Relaxed crystal structures

AgCuGeSe3 (Cc), relaxed in r2SCAN:
{"group": "Cc", "cell": {"a": 7.029, "b": 12.172, "c": 7.079, "beta": 111.36}, "sites": [["Ag", "4a", 0, 0.2505, 0], ["Cu", "4a", -0.0023, 0.0849, 0.4864], ["Ge", "4a", 0.0222, 0.417, 0.5151], ["Se", "4a", 0.3703, 0.0724, 0.6349], ["Se", "4a", 0.3823, 0.4305, 0.6252], ["Se", "4a", 0.4028, 0.2474, 0.103]]}

Ag3Ge5P6 (I-43m), relaxed in r2SCAN:
{"group": "I-43m", "cell": {"a": 10.358}, "sites": [["Ag", "12e", 0.1951, 0, 0], ["Ge", "12d", 0.25, 0.5, 0], ["Ge", "8c", 0.2876, 0.2876, 0.2876], ["P", "24g", 0.1282, 0.1282, 0.3609]]}

Ag3Sn2Ge3P6 (I-43m), relaxed in r2SCAN:
{"group": "I-43m", "cell": {"a": 10.542}, "sites": [["Ag", "12e", 0.1941, 0, 0], ["Ge", "12d", 0.25, 0.5, 0], ["Sn", "8c", 0.2936, 0.2936, 0.2936], ["P", "24g", 0.1253, 0.1253, 0.3659]]}

Ag3SnGe4P6 (Fmm2), relaxed in r2SCAN:
{"group": "Fmm2", "cell": {"a": 14.742, "b": 14.818, "c": 10.45}, "sites": [["Ag", "4a", 0, 0, 0.1946], ["Ag", "4a", 0, 0, 0.8048], ["Ag", "16e", 0.0968, 0.0979, 0.0015], ["Ge", "16e", 0.3765, 0.1266, 0.0017], ["Ge", "8b", 0.25, 0.25, 0.2502], ["Sn", "8d", 0.2934, 0, 0.2957], ["Ge", "8c", 0, 0.2875, 0.7146], ["P", "8d", 0.1229, 0, 0.3686], ["P", "16e", 0.2449, 0.1205, 0.1252], ["P", "8c", 0, 0.1305, 0.6413], ["P", "16e", 0.1162, 0.2452, 0.8719]]}

Ag3Ge5As6 (I-43m), relaxed in r2SCAN:
{"group": "I-43m", "cell": {"a": 10.726}, "sites": [["Ag", "12e", 0.1875, 0, 0], ["Ge", "12d", 0.25, 0.5, 0], ["Ge", "8c", 0.2892, 0.2892, 0.2892], ["As", "24g", 0.1276, 0.1276, 0.3574]]}

Ag3Ge5As2P4 (I-42m), relaxed in r2SCAN:
{"group": "I-42m", "cell": {"a": 10.433, "c": 10.583}, "sites": [["Ag", "4e", 0, 0, 0.1827], ["Ag", "8f", 0.1977, 0, 0], ["Ge", "4d", 0, 0.5, 0.25], ["Ge", "8g", 0.2568, 0, 0.5], ["Ge", "8i", 0.2919, 0.2919, 0.28], ["As", "8i", 0.129, 0.129, 0.3569], ["P", "16j", 0.3613, 0.1265, 0.1284]]}

Ag3SnGe4P6 (I-42m), relaxed in r2SCAN:
{"group": "I-42m", "cell": {"a": 10.592, "c": 10.317}, "sites": [["Ag", "4e", 0, 0, 0.1933], ["Ag", "8f", 0.1924, 0, 0], ["Sn", "4d", 0, 0.5, 0.25], ["Ge", "8g", 0.2434, 0, 0.5], ["Ge", "8i", 0.2846, 0.2846, 0.2844], ["P", "8i", 0.1261, 0.1261, 0.3563], ["P", "16j", 0.356, 0.136, 0.119]]}

Ag3PbGe4P6 (Fmm2), relaxed in r2SCAN:
{"group": "Fmm2", "cell": {"a": 14.863, "b": 14.889, "c": 10.457}, "sites": [["Ag", "4a", 0, 0, 0.1935], ["Ag", "4a", 0, 0, 0.8112], ["Ag", "16e", 0.0937, 0.1039, 0.0077], ["Ge", "16e", 0.3772, 0.1264, -0.004], ["Ge", "8b", 0.25, 0.25, 0.2421], ["Pb", "8d", 0.2971, 0, 0.2956], ["Ge", "8c", 0, 0.285, 0.7084], ["P", "8d", 0.1212, 0, 0.3649], ["P", "16e", 0.2457, 0.1219, 0.1168], ["P", "8c", 0, 0.1296, 0.637], ["P", "16e", 0.1162, 0.2461, 0.8645]]}

Ag3PbGe2Si2P6 (Fmm2), relaxed in r2SCAN:
{"group": "Fmm2", "cell": {"a": 14.776, "b": 14.793, "c": 10.308}, "sites": [["Ag", "4a", 0, 0, 0.197], ["Ag", "4a", 0, 0, 0.8113], ["Ag", "16e", 0.0943, 0.1054, 0.0104], ["Si", "16e", 0.3784, 0.1249, -0.0017], ["Ge", "8b", 0.25, 0.25, 0.2442], ["Pb", "8d", 0.2976, 0, 0.2989], ["Ge", "8c", 0, 0.2864, 0.7095], ["P", "8d", 0.1206, 0, 0.3729], ["P", "16e", 0.25, 0.1221, 0.1153], ["P", "8c", 0, 0.1298, 0.6337], ["P", "16e", 0.1163, 0.2508, 0.8692]]}

Ag6PbSnGe6Si2P12 (Cm), relaxed in r2SCAN:
{"group": "Cm", "cell": {"a": 10.379, "b": 14.802, "c": 9.022, "beta": 125.1}, "sites": [["Ag", "2a", 0.196, 0, 0], ["Ag", "2a", 0.8126, 0, 0.0127], ["Ag", "4b", 0.1004, 0.0987, 0.2001], ["Ag", "4b", 0.92, 0.1044, 0.8187], ["Si", "4b", 0.3757, 0.1258, 0.7511], ["Ge", "4b", 0.6198, 0.1258, 0.2416], ["Ge", "4b", 0.4968, 0.2508, 0.4999], ["Pb", "2a", 0.5988, 0, 0.5982], ["Sn", "2a", 0.001, 0, 0.4146], ["Ge", "4b", 0.7091, 0.2868, -0.0048], ["P", "2a", 0.4866, 0, 0.241], ["P", "2a", 0.2505, 0, 0.752], ["P", "4b", 0.3667, 0.1231, 0.4967], ["P", "4b", 0.875, 0.1196, 0.5073], ["P", "4b", 0.6324, 0.1299, -0.0094], ["P", "4b", 0.9826, 0.246, 0.2303], ["P", "4b", 0.7555, 0.2499, 0.7654]]}
